Relaxed crystal structures

TaVSbTe6 (P-31c), relaxed in r2SCAN+rVV10:
{"group": "P-31c", "cell": {"a": 7.205, "c": 11.859}, "sites": [["Ta", "2b", 0, 0, 0], ["V", "2a", 0, 0, 0.25], ["Sb", "2c", "1/3", "2/3", 0.25], ["Te", "12i", 0.0398, 0.3424, 0.6255]]}

TaVSbTe6 (P-3), relaxed in r2SCAN+rVV10:
{"group": "P-3", "cell": {"a": 7.294, "c": 34.411}, "sites": [["V", "1a", 0, 0, 0], ["V", "3e", 0.5, 0, 0], ["Te", "6g", 0.1669, 0.3335, 0.0497], ["Te", "2d", "1/3", "2/3", 0.9501], ["V", "2c", 0, 0, 0.1997], ["Ta", "6g", 0.4923, 0.4924, 0.1998], ["Te", "6g", 0.8337, 0.6707, 0.1479], ["Te", "2d", "1/3", "2/3", 0.1469], ["Te", "6g", 0.1617, 0.3289, 0.2518], ["Te", "2d", "1/3", "2/3", 0.7469], ["Te", "6g", 0.3424, 0.3336, 0.3538], ["Sb", "2c", 0, 0, 0.4057], ["Sb", "2d", "1/3", "2/3", 0.4057], ["Sb", "2d", "1/3", "2/3", 0.5935], ["Te", "6g", 0.3295, -0.0042, 0.4582]]}

VSb2Te4 (R-3m), relaxed in r2SCAN+rVV10:
{"group": "R-3m", "cell": {"a": 4.228, "c": 40.969}, "sites": [["V", "3a", 0, 0, 0], ["Sb", "6c", 0, 0, 0.4207], ["Te", "6c", 0, 0, 0.1285], ["Te", "6c", 0, 0, 0.2968]]}

TaVSbTe6 (P3), relaxed in r2SCAN+rVV10:
{"group": "P3", "cell": {"a": 7.354, "c": 44.555}, "sites": [["V", "1a", 0, 0, 0], ["V", "3d", 0.5189, 0.0382, -0.0004], ["Te", "3d", 0.1689, 0.3378, 0.0356], ["Te", "1c", "2/3", "1/3", 0.0417], ["Te", "3d", 0.8344, 0.6685, 0.96], ["Te", "1b", "1/3", "2/3", 0.9685], ["Ta", "1a", 0, 0, 0.1521], ["Ta", "3d", 0.5001, 0.0002, 0.1511], ["Te", "3d", 0.1678, 0.3356, 0.192], ["Te", "1c", "2/3", "1/3", 0.1917], ["Te", "3d", 0.8347, 0.6693, 0.1109], ["Te", "1b", "1/3", "2/3", 0.1106], ["V", "1a", 0, 0, 0.3036], ["V", "3d", 0.5175, 0.035, 0.3036], ["Te", "3d", 0.1688, 0.3376, 0.3397], ["Te", "1c", "2/3", "1/3", 0.3453], ["Te", "3d", 0.834, 0.668, 0.2643], ["Te", "1b", "1/3", "2/3", 0.271], ["Ta", "1a", 0, 0, 0.4554], ["Ta", "3d", 0.5017, 0.0004, 0.4547], ["Te", "3d", 0.1656, 0.3345, 0.4956], ["Te", "1c", "2/3", "1/3", 0.4958], ["Te", "3d", 0.8338, 0.6686, 0.4145], ["Te", "1b", "1/3", "2/3", 0.4143], ["Te", "3d", 0.3414, 0.3308, 0.5733], ["Te", "1a", 0, 0, 0.6139], ["Sb", "1b", "1/3", "2/3", 0.6132], ["Sb", "1c", "2/3", "1/3", 0.6136], ["Te", "3d", 0.3308, -0.0034, 0.654], ["Te", "3d", 0.3343, 0.3342, 0.7186], ["Sb", "1a", 0, 0, 0.7571], ["Sb", "1b", "1/3", "2/3", 0.7571], ["Sb", "1c", "2/3", "1/3", 0.7571], ["Te", "3d", 0.3327, 0.0006, 0.8024], ["Sb", "3d", 0.3336, 0.3342, 0.8471], ["Te", "1a", 0, 0, 0.8851], ["Te", "1b", "1/3", "2/3", 0.8863], ["Te", "1c", "2/3", "1/3", 0.8857]]}

TaVSbTe6 (P21/m), relaxed in r2SCAN+rVV10:
{"group": "P2_1/m", "cell": {"a": 6.101, "b": 3.922, "c": 21.098, "beta": 92.34}, "sites": [["V", "2e", 0.4809, 0.25, 0.7687], ["Te", "2e", 0.7681, 0.75, 0.7263], ["Te", "2e", 0.1803, 0.75, 0.8106], ["Te", "2e", 0.7157, 0.25, 0.8788], ["Ta", "2e", 0.9868, 0.75, 0.9351], ["Te", "2e", 0.2908, 0.25, 0.9652], ["Te", "2e", 0.3513, 0.25, 0.646], ["Sb", "2e", 0.0292, 0.75, 0.5901], ["Te", "2e", 0.7177, 0.25, 0.526]]}

TaVSbTe6 (C2/c), relaxed in r2SCAN+rVV10:
{"group": "C2/c", "cell": {"a": 92.536, "b": 6.605, "c": 6.814, "beta": 90.47}, "sites": [["Ta", "8f", 0.0354, 0, 0.2539], ["Ta", "8f", 0.1058, -0.0008, 0.2597], ["Te", "8f", 0.0453, 0.324, 0.0051], ["Te", "8f", 0.0254, 0.6766, 0.0029], ["Te", "8f", 0.0585, 0.8614, 0.0064], ["Te", "8f", 0.0124, 0.1413, 0.0014], ["Te", "8f", 0.1165, 0.3241, 0.012], ["Te", "8f", 0.0958, 0.6734, 0.0089], ["Te", "8f", 0.1294, 0.8891, 0.0142], ["Te", "8f", 0.0829, 0.1475, 0.0083], ["Sb", "8f", 0.1567, 0.156, 0.1321], ["Sb", "8f", 0.165, 0.7411, 0.2383], ["V", "8f", 0.1953, 0.7532, 0.1623], ["Te", "8f", 0.1876, 0.1332, 0.2845], ["Te", "8f", 0.2042, 0.3797, 0.0343], ["V", "8f", 0.2315, 0.7488, 0.6604], ["Te", "8f", 0.2232, 0.8714, 0.0383], ["Te", "8f", 0.2403, 0.6237, 0.291]]}

TaVSbTe6 (P1), relaxed in r2SCAN+rVV10:
{"group": "P1", "cell": {"a": 7.374, "b": 7.418, "c": 44.741, "alpha": 90.02, "beta": 90.29, "gamma": 119.8}, "sites": [["Ta", "1a", 0.018, 0, 0], ["Ta", "1a", 0.5342, 0.0326, -0.0012], ["V", "1a", -0.0122, 0.4933, -0.0006], ["V", "1a", 0.5421, 0.4935, -0.0006], ["Te", "1a", 0.1949, 0.3513, 0.0355], ["Te", "1a", 0.6878, 0.3367, 0.0415], ["Te", "1a", 0.1875, 0.8327, 0.0378], ["Te", "1a", 0.6837, 0.8326, 0.0378], ["Te", "1a", 0.353, 0.1746, 0.9588], ["Te", "1a", 0.8552, 0.1745, 0.9588], ["Te", "1a", 0.3478, 0.6612, 0.9661], ["Te", "1a", 0.8529, 0.6717, 0.959], ["Ta", "1a", 0.0236, 0.0017, 0.1524], ["Ta", "1a", 0.539, 0.0325, 0.1515], ["V", "1a", 0.9951, 0.4956, 0.1519], ["V", "1a", 0.546, 0.4956, 0.1519], ["Te", "1a", 0.1997, 0.3517, 0.1881], ["Te", "1a", 0.6935, 0.339, 0.1939], ["Te", "1a", 0.1917, 0.8342, 0.1904], ["Te", "1a", 0.6904, 0.8343, 0.1904], ["Te", "1a", 0.358, 0.1758, 0.1116], ["Te", "1a", 0.8608, 0.1758, 0.1116], ["Te", "1a", 0.3537, 0.664, 0.1176], ["Te", "1a", 0.8582, 0.6735, 0.1119], ["Ta", "1a", 0.033, 0.0111, 0.3054], ["Ta", "1a", 0.518, -0.0188, 0.3053], ["V", "1a", 0.0611, 0.5174, 0.305], ["V", "1a", 0.5111, 0.5174, 0.305], ["Te", "1a", 0.1999, 0.3424, 0.3452], ["Te", "1a", 0.7028, 0.3487, 0.3393], ["Te", "1a", 0.1976, 0.8361, 0.3455], ["Te", "1a", 0.6958, 0.8361, 0.3455], ["Te", "1a", 0.3649, 0.1782, 0.2667], ["Te", "1a", 0.8657, 0.1782, 0.2667], ["Te", "1a", 0.363, 0.6738, 0.263], ["Te", "1a", 0.8574, 0.6622, 0.269], ["Ta", "1a", 0.0319, -0.002, 0.4576], ["Ta", "1a", 0.5489, 0.0311, 0.4573], ["V", "1a", 0.9997, 0.4902, 0.4575], ["V", "1a", 0.5527, 0.4895, 0.4574], ["Te", "1a", 0.206, 0.3487, 0.4933], ["Te", "1a", 0.7, 0.3346, 0.5002], ["Te", "1a", 0.2006, 0.8309, 0.4957], ["Te", "1a", 0.6973, 0.8286, 0.4957], ["Te", "1a", 0.3672, 0.1717, 0.417], ["Te", "1a", 0.867, 0.1723, 0.417], ["Te", "1a", 0.361, 0.6606, 0.4235], ["Te", "1a", 0.8639, 0.667, 0.4174], ["Te", "1a", 0.3402, 0.3358, 0.5737], ["Te", "1a", 0.6697, 0.015, 0.5739], ["Te", "1a", 0.9912, 0.6671, 0.5741], ["Te", "1a", 0.0026, 0.0062, 0.6141], ["Sb", "1a", 0.336, 0.6735, 0.6133], ["Sb", "1a", 0.6686, 0.3399, 0.6137], ["Te", "1a", 0.337, 1.0044, 0.6538], ["Te", "1a", 0.0069, 0.3426, 0.6537], ["Te", "1a", 0.6707, 0.676, 0.6538], ["Te", "1a", 0.3424, 0.344, 0.7173], ["Te", "1a", 0.6744, 0.0101, 0.7174], ["Te", "1a", 0.0078, 0.6754, 0.7174], ["Sb", "1a", 0.0103, 0.0105, 0.7554], ["Sb", "1a", 0.3441, 0.677, 0.7555], ["Sb", "1a", 0.6778, 0.3445, 0.7553], ["Te", "1a", 0.3462, 0.0116, 0.8005], ["Te", "1a", 0.0139, 0.3449, 0.8003], ["Te", "1a", 0.6804, 0.6787, 0.8003], ["Sb", "1a", 0.3502, 0.3463, 0.8445], ["Sb", "1a", 0.6825, 0.0122, 0.8443], ["Sb", "1a", 0.0179, 0.6797, 0.8443], ["Te", "1a", 0.0186, 0.0132, 0.8824], ["Te", "1a", 0.3526, 0.6814, 0.8826], ["Te", "1a", 0.6855, 0.346, 0.8826]]}

TaVSbTe6 (P2), relaxed in r2SCAN+rVV10:
{"group": "P2", "cell": {"a": 6.25, "b": 11.958, "c": 7.059, "beta": 90.12}, "sites": [["Ta", "1a", 0, 0, 0], ["Ta", "1b", 0, 0.4975, 0.5], ["V", "1a", 0, 0.703, 0], ["V", "1b", 0, 0.1969, 0.5], ["Sb", "1a", 0, 0.3574, 0], ["Sb", "1b", 0, 0.8534, 0.5], ["Te", "2e", 0.2452, 0.1722, 0.821], ["Te", "2e", 0.247, 0.6695, 0.3181], ["Te", "2e", 0.2533, 0.5395, 0.8205], ["Te", "2e", 0.2553, 0.0356, 0.3214], ["Te", "2e", 0.2816, 0.3506, 0.3479], ["Te", "2e", 0.2826, 0.8531, 0.8468]]}

TaVSbTe6 (P-1), relaxed in r2SCAN+rVV10:
{"group": "P-1", "cell": {"a": 7.362, "b": 7.407, "c": 45.76, "alpha": 92.21, "beta": 85.98, "gamma": 119.78}, "sites": [["Te", "1a", 0, 0, 0], ["Te", "2i", 0.3324, 0.6673, -0.0002], ["Sb", "2i", 0.3171, 0.0028, 0.0435], ["Sb", "2i", -0.0177, 0.3342, 0.0435], ["Sb", "2i", 0.6499, 0.6674, 0.0436], ["Te", "2i", 0.3033, 0.3361, 0.0809], ["Te", "2i", 0.6359, 0.0021, 0.0808], ["Te", "2i", -0.0344, 0.6697, 0.0807], ["Ta", "2i", 0.157, 0.0084, 0.1971], ["Ta", "2i", 0.6397, 0.9744, 0.1974], ["V", "2i", 0.1874, 0.5121, 0.1971], ["V", "2i", 0.6333, 0.5124, 0.1971], ["Te", "2i", 0.9971, 0.6542, 0.1624], ["Te", "2i", 0.5072, 0.6692, 0.1553], ["Te", "2i", 1.0042, 0.1726, 0.1593], ["Te", "2i", 0.507, 0.1743, 0.1593], ["Te", "2i", 0.8014, 0.8318, 0.2368], ["Te", "2i", 0.3018, 0.8314, 0.2367], ["Te", "2i", 0.8111, 0.3437, 0.2306], ["Te", "2i", 0.3051, 0.3371, 0.2366], ["Ta", "2i", 0.0865, -0.0058, 0.3468], ["Ta", "2i", 0.6033, 0.0268, 0.3466], ["V", "2i", 1.0544, 0.4858, 0.3467], ["V", "2i", 0.6066, 0.4847, 0.3466], ["Te", "2i", 0.2439, 0.3445, 0.382], ["Te", "2i", 0.7352, 0.3307, 0.3886], ["Te", "2i", 0.2377, 0.8267, 0.3842], ["Te", "2i", 0.7343, 0.8241, 0.3841], ["Te", "2i", 0.4402, 0.167, 0.3069], ["Te", "2i", 0.9398, 0.1678, 0.307], ["Te", "2i", 0.4309, 0.6559, 0.3133], ["Te", "2i", 0.9364, 0.6621, 0.3074], ["Te", "2i", 0.356, 0.3247, 0.4607], ["Te", "2i", 0.6894, 0.0134, 0.4608], ["Te", "2i", 1.0017, 0.6577, 0.4611], ["Te", "1b", 0, 0, 0.5], ["Sb", "2i", 0.3341, 0.6669, 0.4996]]}

TaVSbTe6 (P-1), relaxed in r2SCAN+rVV10:
{"group": "P-1", "cell": {"a": 9.457, "b": 10.577, "c": 12.146, "alpha": 64.25, "beta": 77.2, "gamma": 74.42}, "sites": [["Ta", "2i", 0.0523, 0.3211, 0.0409], ["Ta", "2i", 0.3043, 0.0712, 0.2941], ["V", "2i", 0.195, 0.447, 0.2015], ["V", "2i", 0.4628, 0.1772, 0.4663], ["Sb", "2i", 0.1185, 0.8724, 0.1309], ["Sb", "2i", 0.3701, 0.618, 0.3786], ["Te", "2i", 0.0158, 0.0734, 0.2565], ["Te", "2i", 0.0764, 0.6069, 0.341], ["Te", "2i", 0.0991, 0.5404, 0.8103], ["Te", "2i", 0.1643, 0.2162, 0.4341], ["Te", "2i", 0.1719, 0.1391, 0.9151], ["Te", "2i", 0.2316, 0.688, 0.9943], ["Te", "2i", 0.2609, 0.8216, 0.5042], ["Te", "2i", 0.3396, 0.3516, 0.5946], ["Te", "2i", 0.3459, 0.2933, 0.0632], ["Te", "2i", 0.4031, 0.9591, 0.6862], ["Te", "2i", 0.4115, 0.8894, 0.1616], ["Te", "2i", 0.4765, 0.4275, 0.2505]]}

HfTiSbTe6 (P-1), no spin, relaxed in r2SCAN+rVV10:
{"group": "P-1", "cell": {"a": 9.541, "b": 10.882, "c": 12.375, "alpha": 63.59, "beta": 76.05, "gamma": 74.31}, "sites": [["Hf", "2i", 0.0445, 0.3004, 0.0413], ["Hf", "2i", 0.2965, 0.0495, 0.2929], ["Ti", "2i", 0.2053, 0.4463, 0.2103], ["Ti", "2i", 0.453, 0.197, 0.4588], ["Sb", "2i", 0.1291, 0.8734, 0.1227], ["Sb", "2i", 0.3795, 0.6239, 0.3727], ["Te", "2i", 0.0052, 0.0569, 0.2623], ["Te", "2i", 0.0848, 0.6108, 0.3423], ["Te", "2i", 0.0838, 0.5388, 0.8154], ["Te", "2i", 0.1658, 0.2159, 0.4305], ["Te", "2i", 0.1721, 0.133, 0.9015], ["Te", "2i", 0.2475, 0.6824, 0.9944], ["Te", "2i", 0.2643, 0.805, 0.5133], ["Te", "2i", 0.3291, 0.3615, 0.5909], ["Te", "2i", 0.3376, 0.2922, 0.0705], ["Te", "2i", 0.4118, 0.9622, 0.6753], ["Te", "2i", 0.4272, 0.8828, 0.1526], ["Te", "2i", 0.4883, 0.4335, 0.2434]]}

HfTiSbTe6 (P312), no spin, relaxed in r2SCAN+rVV10:
{"group": "P312", "cell": {"a": 7.027, "c": 6.451}, "sites": [["Hf", "1a", 0, 0, 0], ["Ti", "1c", "1/3", "2/3", 0], ["Sb", "1e", "2/3", "1/3", 0], ["Te", "6l", 0.0242, 0.3425, 0.2614]]}
